Relaxed structures from a DFT study of these cases:
- an O vacancy with added F near the interface of SiO2 on the polar faces of GaN
- an O vacancy near the interface of SiO2 on the polar faces of GaN

They can include metastable forms and reference structures, such as a clean host or a free molecule. Learned potentials proposed many of the starting structures, and made any amorphous part.

A periodic cell (FGa79H6N75O73Si33, net moment 1 μB), relaxed in HSE06:
267
Lattice="11.4786 0 0 -0.4415 11.4701 0 0.483 -0.349 25.1699" pbc="T T T"
N 8.422 7.273 0.497
N 2.281 8.84 0.464
N 9.384 4.224 0.699
N 3.233 5.743 0.719
N 0.112 6.485 0.727
N 5.378 8.046 0.712
N 1.887 0.433 0.847
N 1.005 3.469 0.845
N 6.248 4.927 0.762
N 10.665 9.574 0.83
N 7.664 10.416 0.828
N 4.56 11.128 0.778
N 10.32 1.208 0.873
N 7.187 1.956 0.903
N 4.085 2.698 0.87
Ga 10.232 7.746 1.248
Ga 8.017 5.48 1.262
Ga 1.874 7.061 1.281
Ga 7.165 8.604 1.327
Ga 4.041 9.358 1.282
Ga 0.994 10.078 1.33
Ga 6.727 0.155 1.432
Ga 3.677 0.886 1.404
Ga 8.977 2.454 1.409
Ga 2.767 3.993 1.406
Ga 11.126 4.744 1.379
Ga 4.99 6.241 1.388
Ga 0.573 1.689 1.473
Ga 5.848 3.204 1.483
Ga 9.413 10.915 1.456
N 10.234 7.783 3.24
N 2.762 3.983 3.345
N 11.139 4.731 3.327
N 8.049 5.515 3.252
N 4.973 6.274 3.323
N 1.884 7.051 3.259
N 7.171 8.561 3.281
N 4.067 9.322 3.268
N 1.001 10.073 3.294
N 6.737 0.144 3.383
N 3.65 0.914 3.368
N 0.57 1.683 3.404
N 8.94 2.454 3.37
N 5.842 3.207 3.406
N 9.395 10.861 3.392
Ga 3.203 5.774 3.946
Ga 0.103 6.533 3.906
Ga 8.488 7.28 3.934
Ga 5.401 8.064 3.942
Ga 10.715 9.554 3.938
Ga 1.885 0.383 3.976
Ga 10.273 1.182 4.006
Ga 7.176 1.928 4.001
Ga 4.071 2.697 4.011
Ga 0.994 3.475 3.985
Ga 9.363 4.252 3.955
Ga 6.302 5.007 3.968
Ga 2.323 8.819 3.952
Ga 7.622 10.336 3.979
Ga 4.523 11.095 3.973
N 1.876 0.384 5.927
N 7.159 1.93 5.94
N 0.987 3.466 5.92
N 9.357 4.251 5.908
N 6.291 5.007 5.919
N 3.214 5.765 5.894
N 0.111 6.528 5.878
N 8.489 7.284 5.899
N 5.413 8.055 5.91
N 2.332 8.83 5.909
N 10.727 9.563 5.895
N 7.622 10.33 5.933
N 4.528 11.096 5.938
N 10.271 1.169 5.958
N 4.066 2.702 5.959
Ga 8.926 2.458 6.53
Ga 11.135 4.734 6.522
Ga 1.892 7.038 6.507
Ga 10.254 7.796 6.534
Ga 9.4 10.826 6.543
Ga 6.741 0.14 6.563
Ga 3.634 0.899 6.558
Ga 0.577 1.678 6.561
Ga 5.846 3.225 6.559
Ga 2.736 3.999 6.558
Ga 8.039 5.514 6.585
Ga 4.971 6.273 6.571
Ga 7.175 8.553 6.575
Ga 4.096 9.315 6.579
Ga 0.994 10.083 6.576
N 1.916 7.041 8.435
N 6.752 0.14 8.523
N 3.629 0.901 8.511
N 0.593 1.667 8.52
N 8.909 2.452 8.459
N 5.832 3.229 8.506
N 2.706 4.008 8.499
N 11.129 4.712 8.468
N 4.977 6.268 8.536
N 10.249 7.797 8.49
N 7.185 8.555 8.54
N 9.422 10.81 8.494
N 8.019 5.508 8.552
N 4.114 9.313 8.556
N 1.001 10.089 8.552
Ga 10.255 1.172 9.01
Ga 0.145 6.517 8.995
Ga 7.153 1.948 9.129
Ga 4.037 2.727 9.065
Ga 9.359 4.22 9.121
Ga 2.318 8.792 9.14
Ga 4.535 11.132 9.122
Ga 1.893 0.393 9.224
Ga 0.963 3.458 9.182
Ga 6.253 4.984 9.243
Ga 3.203 5.769 9.179
Ga 8.499 7.28 9.198
Ga 5.449 8.021 9.207
Ga 10.734 9.541 9.205
Ga 7.66 10.341 9.163
N 10.221 1.181 10.886
N 0.209 6.518 10.861
N 3.976 2.756 10.951
N 7.113 1.954 11.079
N 9.344 4.203 11.059
N 3.216 5.761 11.103
N 2.36 8.797 11.09
N 7.729 10.366 11.112
N 4.524 11.148 11.107
N 0.886 3.426 11.204
N 8.497 7.266 11.178
N 5.471 8.045 11.231
N 10.779 9.483 11.247
N 1.917 0.401 11.283
N 6.206 4.953 11.259
Ga 4.115 9.337 11.463
Ga 11.092 4.839 11.595
Ga 6.788 0.157 11.697
Ga 3.734 1.043 11.729
Ga 0.423 1.57 11.694
Ga 8.912 2.413 11.657
Ga 5.708 3.115 11.726
Ga 10.337 7.592 11.662
Ga 9.528 10.906 11.669
Ga 2.702 3.995 11.792
Ga 8.011 5.444 11.773
Ga 1.88 6.995 11.778
Ga 7.259 8.619 11.882
Ga 1.083 10.028 11.923
Ga 4.9 6.261 11.969
O 10.622 6.033 13.05
O 10.956 0.334 13.171
O 4.864 2.055 13.214
H 2.704 3.932 13.324
H 1.662 6.924 13.292
O 6.645 -0.146 13.441
O 8.951 2.001 13.421
O 8.192 5.28 13.562
O 7.39 8.955 13.673
O 1.467 9.747 13.669
O 4.77 6.345 13.801
Si 9.828 0.935 14.241
Si 9.61 5.565 14.244
Si 7.072 10.372 14.396
O 8.501 11.129 14.729
Si 4.948 2.414 14.82
O 6.057 3.615 14.895
O 3.146 8.044 14.924
Si 2.382 9.466 14.948
O 10.165 4.25 14.975
O 3.553 10.601 14.953
Si 3.925 6.647 15.144
O 9.617 6.815 15.272
O 3.506 2.904 15.359
O 2.821 5.463 15.392
O 10.59 1.678 15.456
O 5.4 1.177 15.745
O 0.988 3.487 15.737
O 6.109 10.249 15.71
Si 10.896 3.195 15.949
Si 2.498 3.998 15.991
O 7.367 5.833 16.036
Si 4.728 11.057 15.973
Si 6.778 4.306 16.172
O 1.55 9.549 16.316
Si 8.521 6.93 16.44
O 4.793 6.775 16.553
O 7.91 3.301 16.714
O 8.199 8.507 16.667
O 10.526 9.823 16.857
O 5.629 4.434 17.31
O 10.349 3.327 17.483
Si 0.515 9.563 17.524
Si 9.045 9.631 17.487
O 4.207 10.761 17.482
O 2.634 4.054 17.583
O 8.153 10.967 17.665
Si 5.285 5.923 17.866
O 9.123 6.455 17.862
Si 8.819 3.197 18.058
O 0.572 8.145 18.33
O 0.915 10.787 18.531
O 6.617 6.417 18.695
O 8.555 1.806 18.812
O 4.084 5.795 18.934
Si 4.877 -0.207 18.999
Si 8.019 0.297 18.965
Si 2.785 4.824 18.977
O 9.399 9.204 19.014
O 6.432 0.188 19.09
O 8.383 4.36 19.105
Si 8.154 5.965 19.068
O 4.049 1.165 19.262
O 1.492 5.758 19.267
Si 1.019 7.267 19.623
O 2.998 3.63 20.043
Si 1.191 -0.14 20.056
O 3.993 10.095 20.068
O 1.728 1.367 20.32
Si 3.206 2.058 20.327
O 2.308 8.007 20.264
Si 9.445 10.13 20.349
O 8.142 11.075 20.324
O 8.623 6.643 20.45
O 10.676 11.172 20.444
O 11.248 7.129 20.664
F 6.464 2.607 20.967
Si 2.829 9.364 20.961
O 1.595 10.393 21.053
Si 9.785 7.391 21.298
O 9.527 8.983 21.465
O 4.081 2.021 21.715
O 5.88 0.264 22.107
Si 5.644 1.935 22.137
O 3.194 8.995 22.502
O 9.625 6.838 22.835
O 6.271 2.391 23.53
O 4.971 4.522 23.483
O 11.085 4.607 23.499
O 1.186 7.528 23.458
O 5.541 9.104 23.547
O 9.851 2.275 23.622
O 2.37 4.955 23.592
O 6.915 6.658 23.65
O 1.264 1.092 23.728
O 8.428 4.533 23.653
O 3.928 0.221 23.832
O 4.24 6.936 23.805
Si 2.257 8.642 23.805
O 8.203 8.727 23.797
O 9.692 10.803 23.751
O 7.491 -0.203 23.874
Ga 0.815 5.833 23.947
Si 8.481 7.148 23.931
Ga 5.198 10.854 23.928
Si 9.823 3.813 24.046
Ga 6.672 4.184 23.991
O 1.399 10.026 23.956
Ga 10.94 0.916 24.067
Si 3.802 5.387 24.094
Si 5.669 7.656 24.113
Si 2.39 0.063 24.233
Si 8.258 10.275 24.216
H 7.626 1.548 25.05
H 4.642 2.329 25.021
H 1.505 3.071 24.993
H 11.142 9.337 24.984

A periodic cell (FGa79H6N75O73Si33, charge -1), relaxed in HSE06:
267
Lattice="11.4786 0 0 -0.4415 11.4701 0 0.483 -0.349 25.1699" pbc="T T T"
N 8.431 7.248 0.505
N 2.288 8.837 0.472
N 9.392 4.211 0.706
N 3.236 5.743 0.72
N 0.119 6.48 0.735
N 5.393 8.036 0.712
N 6.248 4.907 0.756
N 10.68 9.56 0.85
N 4.58 11.117 0.753
N 1.868 0.422 0.88
N 10.322 1.201 0.901
N 7.197 1.956 0.915
N 4.089 2.697 0.868
N 1.008 3.464 0.852
N 7.709 10.376 0.882
Ga 10.235 7.736 1.25
Ga 3.695 0.865 1.339
Ga 8.013 5.459 1.251
Ga 1.885 7.061 1.279
Ga 7.175 8.583 1.337
Ga 4.061 9.371 1.251
Ga 1.006 10.068 1.34
Ga 6.736 0.134 1.374
Ga 8.979 2.446 1.418
Ga 2.776 3.986 1.394
Ga 11.131 4.739 1.377
Ga 5.001 6.231 1.371
Ga 0.576 1.687 1.488
Ga 5.848 3.19 1.483
Ga 9.439 10.904 1.485
N 2.767 3.979 3.343
N 11.144 4.727 3.331
N 8.054 5.506 3.254
N 4.98 6.266 3.319
N 1.89 7.045 3.264
N 10.239 7.775 3.25
N 7.178 8.546 3.295
N 4.075 9.312 3.264
N 1.008 10.062 3.308
N 6.749 0.136 3.369
N 3.656 0.908 3.35
N 0.575 1.681 3.422
N 8.947 2.449 3.383
N 5.847 3.2 3.413
N 9.411 10.855 3.421
Ga 3.211 5.768 3.936
Ga 0.111 6.527 3.902
Ga 8.493 7.269 3.934
Ga 5.403 8.057 3.932
Ga 2.338 8.814 3.946
Ga 10.726 9.544 3.946
Ga 4.533 11.093 3.941
Ga 1.901 0.379 3.962
Ga 10.28 1.179 4.013
Ga 7.178 1.914 3.99
Ga 4.073 2.683 3.994
Ga 1.002 3.473 3.982
Ga 9.367 4.247 3.953
Ga 6.306 4.999 3.96
Ga 7.625 10.331 3.966
N 1.882 0.38 5.926
N 7.163 1.925 5.939
N 0.992 3.464 5.923
N 9.362 4.248 5.912
N 6.296 5.003 5.919
N 3.219 5.761 5.891
N 0.117 6.524 5.882
N 8.495 7.279 5.904
N 5.417 8.05 5.91
N 2.338 8.826 5.911
N 10.733 9.556 5.907
N 7.626 10.325 5.933
N 4.534 11.092 5.927
N 10.275 1.167 5.97
N 4.069 2.698 5.954
Ga 3.642 0.894 6.543
Ga 8.928 2.455 6.526
Ga 5.849 3.22 6.546
Ga 2.743 3.995 6.549
Ga 11.14 4.731 6.519
Ga 1.898 7.034 6.501
Ga 10.259 7.791 6.534
Ga 9.403 10.822 6.539
Ga 6.744 0.134 6.551
Ga 0.585 1.674 6.555
Ga 8.042 5.51 6.582
Ga 4.975 6.27 6.563
Ga 7.179 8.55 6.567
Ga 4.103 9.315 6.568
Ga 1.002 10.08 6.569
N 1.919 7.04 8.434
N 6.755 0.138 8.519
N 3.633 0.9 8.505
N 0.597 1.667 8.519
N 8.911 2.453 8.46
N 5.835 3.228 8.5
N 2.709 4.008 8.495
N 11.131 4.712 8.469
N 4.979 6.268 8.533
N 10.252 7.795 8.494
N 7.188 8.555 8.538
N 9.424 10.808 8.496
N 8.021 5.508 8.553
N 4.117 9.312 8.554
N 1.004 10.088 8.552
Ga 10.258 1.171 9.003
Ga 0.148 6.516 8.992
Ga 7.154 1.946 9.12
Ga 4.041 2.726 9.054
Ga 9.362 4.219 9.117
Ga 2.322 8.792 9.134
Ga 4.538 11.132 9.113
Ga 1.897 0.392 9.215
Ga 0.966 3.458 9.175
Ga 6.254 4.982 9.235
Ga 3.206 5.769 9.172
Ga 8.5 7.281 9.194
Ga 5.452 8.021 9.199
Ga 10.737 9.541 9.201
Ga 7.662 10.34 9.159
N 10.223 1.183 10.882
N 3.977 2.757 10.941
N 0.21 6.519 10.86
N 7.114 1.955 11.072
N 9.345 4.206 11.058
N 3.217 5.764 11.098
N 2.361 8.799 11.087
N 7.729 10.368 11.112
N 4.524 11.15 11.102
N 0.886 3.428 11.2
N 8.496 7.271 11.178
N 5.473 8.048 11.226
N 10.781 9.485 11.247
N 1.919 0.403 11.281
N 6.206 4.955 11.254
Ga 4.117 9.338 11.455
Ga 8.912 2.414 11.649
Ga 11.092 4.841 11.593
Ga 6.788 0.16 11.693
Ga 3.736 1.046 11.722
Ga 0.425 1.573 11.683
Ga 5.708 3.118 11.718
Ga 10.337 7.595 11.657
Ga 9.528 10.908 11.666
Ga 2.705 3.996 11.783
Ga 8.01 5.448 11.766
Ga 1.882 6.998 11.773
Ga 7.256 8.624 11.886
Ga 1.086 10.031 11.921
Ga 4.9 6.265 11.962
O 10.619 6.039 13.048
O 10.945 0.329 13.17
O 4.864 2.067 13.207
H 2.708 3.934 13.313
H 1.663 6.934 13.288
O 6.633 -0.137 13.438
O 8.945 2.003 13.415
O 8.185 5.297 13.556
O 7.366 8.964 13.678
O 1.472 9.765 13.669
O 4.768 6.363 13.792
Si 9.818 0.936 14.238
Si 9.602 5.574 14.241
Si 7.051 10.383 14.402
O 8.484 11.136 14.729
Si 4.944 2.432 14.813
O 6.053 3.633 14.884
O 3.151 8.067 14.918
O 10.151 4.253 14.964
Si 2.379 9.486 14.956
O 3.54 10.629 14.974
Si 3.919 6.662 15.134
O 3.5 2.925 15.341
O 9.614 6.821 15.273
O 10.583 1.684 15.447
O 2.804 5.482 15.355
O 5.399 1.203 15.741
O 0.977 3.498 15.708
O 6.09 10.271 15.718
Si 10.888 3.202 15.938
Si 2.485 4.019 15.967
O 7.364 5.842 16.03
Si 4.714 11.088 16.001
Si 6.772 4.316 16.169
O 1.537 9.553 16.317
Si 8.516 6.939 16.441
O 4.78 6.775 16.544
O 7.903 3.307 16.707
O 8.197 8.517 16.664
O 10.52 9.834 16.862
O 5.619 4.44 17.301
O 10.342 3.337 17.47
Si 0.509 9.584 17.534
Si 9.04 9.639 17.496
O 4.186 10.82 17.503
O 2.617 4.093 17.552
O 8.151 10.974 17.671
Si 5.268 5.925 17.863
O 9.112 6.461 17.863
Si 8.813 3.199 18.053
O 0.567 8.169 18.342
O 0.903 10.814 18.53
O 6.605 6.42 18.685
O 8.561 1.809 18.805
O 4.066 5.802 18.926
Si 4.872 -0.194 19.048
Si 8.014 0.304 18.977
Si 2.759 4.835 18.964
O 9.392 9.2 19.017
O 6.431 0.195 19.076
O 8.374 4.364 19.095
Si 8.139 5.967 19.067
O 1.471 5.778 19.242
O 4.032 1.156 19.353
Si 1.004 7.279 19.632
O 2.94 3.637 20.009
O 3.993 10.03 20.018
Si 1.194 -0.125 20.066
O 1.687 1.391 20.331
O 2.283 8.002 20.298
O 8.15 11.081 20.325
Si 3.176 2.083 20.395
O 8.603 6.64 20.449
Si 9.44 10.123 20.358
O 10.684 11.144 20.462
O 11.224 7.124 20.658
F 6.371 2.582 20.994
Si 2.843 9.366 20.966
O 1.625 10.417 21.044
Si 9.766 7.382 21.304
O 9.503 8.972 21.47
O 3.986 2.141 21.786
O 5.769 0.233 22.047
Si 5.568 1.806 22.139
O 3.202 9.004 22.508
O 9.617 6.815 22.832
O 6.19 2.344 23.549
O 4.994 4.577 23.477
O 11.08 4.612 23.514
O 1.191 7.536 23.468
O 5.578 9.112 23.547
O 9.871 2.262 23.628
O 2.377 4.972 23.593
O 6.924 6.667 23.644
O 8.417 4.495 23.665
Ga 5.276 10.918 23.715
O 1.261 1.098 23.759
O 4.233 6.965 23.821
Si 2.269 8.65 23.812
O 8.244 8.716 23.826
O 9.754 10.757 23.803
O 3.928 0.254 23.944
Si 8.482 7.135 23.939
O 7.568 -0.206 24.002
Ga 6.657 4.09 23.967
Ga 0.82 5.838 23.951
O 1.408 10.031 23.965
Ga 10.946 0.9 24.09
Si 9.825 3.798 24.051
Si 3.812 5.405 24.09
Si 5.683 7.665 24.106
Si 2.391 0.07 24.261
Si 8.307 10.255 24.273
H 4.671 2.324 25.017
H 1.504 3.049 25
H 11.148 9.338 25.005
H 7.635 1.542 25.06

A periodic cell (FGa79H6N75O73Si33, charge -1), relaxed in HSE06:
267
Lattice="11.4786 0 0 -0.4415 11.4701 0 0.483 -0.349 25.1699" pbc="T T T"
N 2.315 8.867 0.446
N 8.489 7.26 0.535
N 4.6 11.145 0.614
N 9.397 4.222 0.732
N 5.415 8.052 0.718
N 3.224 5.781 0.803
N 0.13 6.505 0.755
N 10.726 9.602 0.843
N 1.907 0.488 0.855
N 10.325 1.225 0.929
N 7.203 1.972 0.89
N 1.033 3.498 0.884
N 7.723 10.396 0.86
N 4.133 2.767 0.951
N 6.292 5.018 1.016
Ga 4.086 9.381 1.225
Ga 3.743 0.937 1.338
Ga 8.034 5.486 1.308
Ga 1.887 7.091 1.299
Ga 10.269 7.771 1.27
Ga 7.203 8.58 1.34
Ga 1.048 10.118 1.325
Ga 6.761 0.167 1.382
Ga 8.978 2.475 1.448
Ga 11.134 4.762 1.39
Ga 5.011 6.256 1.442
Ga 0.58 1.732 1.509
Ga 5.905 3.29 1.47
Ga 2.793 4.028 1.474
Ga 9.461 10.924 1.501
N 4.096 9.358 3.234
N 6.762 0.154 3.348
N 3.687 0.928 3.33
N 11.166 4.75 3.349
N 8.116 5.543 3.325
N 1.897 7.084 3.284
N 10.266 7.816 3.264
N 7.199 8.571 3.298
N 1.035 10.103 3.29
N 0.594 1.706 3.432
N 8.963 2.47 3.405
N 5.875 3.208 3.438
N 2.78 4.007 3.404
N 4.968 6.322 3.396
N 9.428 10.876 3.428
Ga 6.33 5.03 3.924
Ga 0.124 6.554 3.918
Ga 5.42 8.096 3.948
Ga 2.359 8.849 3.942
Ga 1.928 0.409 3.963
Ga 10.297 1.201 4.025
Ga 7.192 1.939 4.004
Ga 4.109 2.711 4.002
Ga 1.016 3.5 4.01
Ga 9.394 4.271 3.987
Ga 3.216 5.807 3.976
Ga 8.523 7.302 3.961
Ga 10.756 9.574 3.951
Ga 7.642 10.35 3.97
Ga 4.551 11.118 3.953
N 1.905 0.403 5.923
N 1.006 3.482 5.944
N 9.386 4.262 5.941
N 6.315 5.026 5.916
N 3.227 5.785 5.924
N 0.132 6.545 5.896
N 8.516 7.31 5.927
N 5.436 8.085 5.923
N 2.359 8.852 5.908
N 10.758 9.581 5.909
N 7.644 10.349 5.932
N 4.553 11.115 5.927
N 10.297 1.184 5.978
N 7.186 1.937 5.95
N 4.086 2.715 5.963
Ga 8.948 2.47 6.539
Ga 5.871 3.246 6.54
Ga 11.158 4.752 6.54
Ga 1.91 7.061 6.514
Ga 10.28 7.814 6.544
Ga 9.423 10.841 6.542
Ga 6.763 0.154 6.561
Ga 3.662 0.917 6.551
Ga 0.604 1.692 6.565
Ga 2.76 4.013 6.558
Ga 8.057 5.53 6.579
Ga 4.998 6.29 6.556
Ga 7.197 8.575 6.577
Ga 4.119 9.338 6.577
Ga 1.025 10.105 6.574
N 1.931 7.06 8.444
N 6.771 0.151 8.523
N 3.649 0.914 8.507
N 0.615 1.68 8.528
N 8.929 2.463 8.471
N 5.853 3.242 8.498
N 2.725 4.022 8.502
N 11.149 4.729 8.486
N 4.997 6.285 8.531
N 10.272 7.811 8.5
N 7.205 8.572 8.544
N 9.441 10.823 8.496
N 8.04 5.521 8.556
N 4.132 9.329 8.557
N 1.022 10.106 8.554
Ga 10.276 1.184 9.009
Ga 0.164 6.532 9.007
Ga 7.169 1.961 9.12
Ga 4.06 2.741 9.051
Ga 9.378 4.232 9.124
Ga 2.338 8.809 9.14
Ga 4.553 11.146 9.117
Ga 1.917 0.406 9.221
Ga 0.985 3.474 9.182
Ga 6.271 4.997 9.227
Ga 3.224 5.785 9.168
Ga 8.518 7.293 9.19
Ga 5.467 8.035 9.196
Ga 10.753 9.556 9.202
Ga 7.68 10.355 9.16
N 10.242 1.192 10.889
N 3.992 2.765 10.937
N 0.223 6.528 10.875
N 7.127 1.962 11.073
N 9.36 4.21 11.067
N 3.232 5.774 11.094
N 2.378 8.808 11.091
N 7.745 10.377 11.108
N 4.537 11.159 11.097
N 0.903 3.441 11.208
N 6.219 4.962 11.246
N 8.514 7.275 11.171
N 5.486 8.056 11.22
N 10.793 9.492 11.238
N 1.935 0.411 11.289
Ga 4.134 9.349 11.454
Ga 11.104 4.85 11.606
Ga 6.801 0.166 11.686
Ga 3.753 1.055 11.728
Ga 0.445 1.585 11.675
Ga 8.925 2.418 11.654
Ga 5.722 3.125 11.705
Ga 10.348 7.605 11.661
Ga 9.542 10.911 11.666
Ga 2.724 4.007 11.776
Ga 8.021 5.455 11.759
Ga 1.899 7.005 11.777
Ga 7.273 8.625 11.865
Ga 1.093 10.035 11.914
Ga 4.917 6.272 11.951
O 10.62 6.039 13.065
O 10.938 0.298 13.175
O 4.86 2.03 13.191
H 2.744 3.933 13.304
H 1.683 6.919 13.289
O 6.63 -0.175 13.422
O 8.93 1.967 13.411
O 8.175 5.305 13.548
O 7.402 8.938 13.657
O 1.441 9.716 13.658
O 4.787 6.364 13.779
Si 9.808 0.903 14.234
Si 9.591 5.56 14.243
Si 7.057 10.347 14.378
O 8.471 11.113 14.74
Si 4.928 2.385 14.798
O 6.035 3.584 14.881
O 10.118 4.214 14.941
O 3.144 8.034 14.927
Si 2.35 9.44 14.941
O 3.507 10.59 14.952
Si 3.922 6.631 15.116
O 3.48 2.874 15.32
O 2.807 5.445 15.291
O 9.602 6.774 15.311
O 10.574 1.649 15.443
O 0.956 3.475 15.647
O 5.382 1.148 15.719
O 6.077 10.205 15.672
Si 10.871 3.172 15.912
Si 2.465 3.991 15.906
O 7.35 5.766 16.035
Si 4.709 11.028 15.952
Si 6.752 4.247 16.177
O 1.48 9.498 16.286
O 4.772 6.715 16.533
Si 8.487 6.867 16.468
O 7.878 3.225 16.704
O 8.131 8.441 16.673
O 10.441 9.776 16.832
O 5.594 4.375 17.305
O 10.331 3.299 17.448
O 2.571 4.093 17.488
Si 0.433 9.495 17.486
Si 8.969 9.573 17.486
O 4.228 10.727 17.46
O 8.057 10.895 17.672
Si 5.246 5.867 17.86
O 9.07 6.398 17.893
Si 8.807 3.138 18.038
O 0.475 8.068 18.269
O 0.84 10.69 18.51
O 6.574 6.355 18.687
O 8.568 1.742 18.795
Si 2.71 4.815 18.907
O 4.021 5.768 18.899
Si 4.844 -0.243 18.989
Si 7.971 0.256 18.976
O 9.342 9.142 19.005
O 6.381 0.23 19.131
O 8.36 4.285 19.084
Si 8.096 5.883 19.097
O 3.933 1.083 19.197
O 1.425 5.742 19.223
Si 0.949 7.244 19.587
O 2.866 3.58 19.91
Si 1.142 -0.214 20.025
O 3.99 9.987 19.969
O 1.564 1.339 20.162
Si 3.051 2.012 20.201
O 2.22 8.019 20.205
O 8.106 11.022 20.322
Si 9.387 10.047 20.352
O 8.588 6.566 20.461
O 10.654 11.034 20.475
O 11.202 7.103 20.653
Si 2.84 9.33 20.925
O 1.662 10.436 21.025
Si 9.738 7.316 21.306
F 6.577 4.464 21.403
O 9.435 8.901 21.468
O 3.819 2.025 21.603
O 5.209 -0.14 22.327
O 3.208 8.853 22.438
Si 4.775 1.354 22.694
O 9.64 6.744 22.837
Ga 6.605 3.915 23.082
O 6.076 2.134 23.198
O 5.698 8.926 23.444
O 9.817 2.252 23.634
O 11.039 4.626 23.577
O 2.372 5.007 23.646
O 1.127 7.632 23.552
O 1.141 1.179 23.743
O 8.305 4.343 23.72
O 7.009 6.58 23.685
O 7.764 -0.258 23.797
O 4.968 4.306 23.837
O 4.334 6.821 23.802
Si 2.296 8.689 23.788
O 8.336 8.662 23.846
Ga 5.587 10.669 23.784
O 9.902 10.686 23.847
O 1.692 10.205 23.872
O 3.724 1.044 23.955
Ga 0.801 5.874 23.971
Si 8.539 7.078 23.972
Ga 10.876 0.917 24.127
Si 9.768 3.788 24.078
Si 5.755 7.527 24.122
Si 3.831 5.322 24.19
Si 2.34 0.285 24.268
Si 8.441 10.193 24.261
H 7.681 1.61 25.035
H 1.538 3.108 25.032
H 11.147 9.367 24.999
H 4.661 2.511 25.107
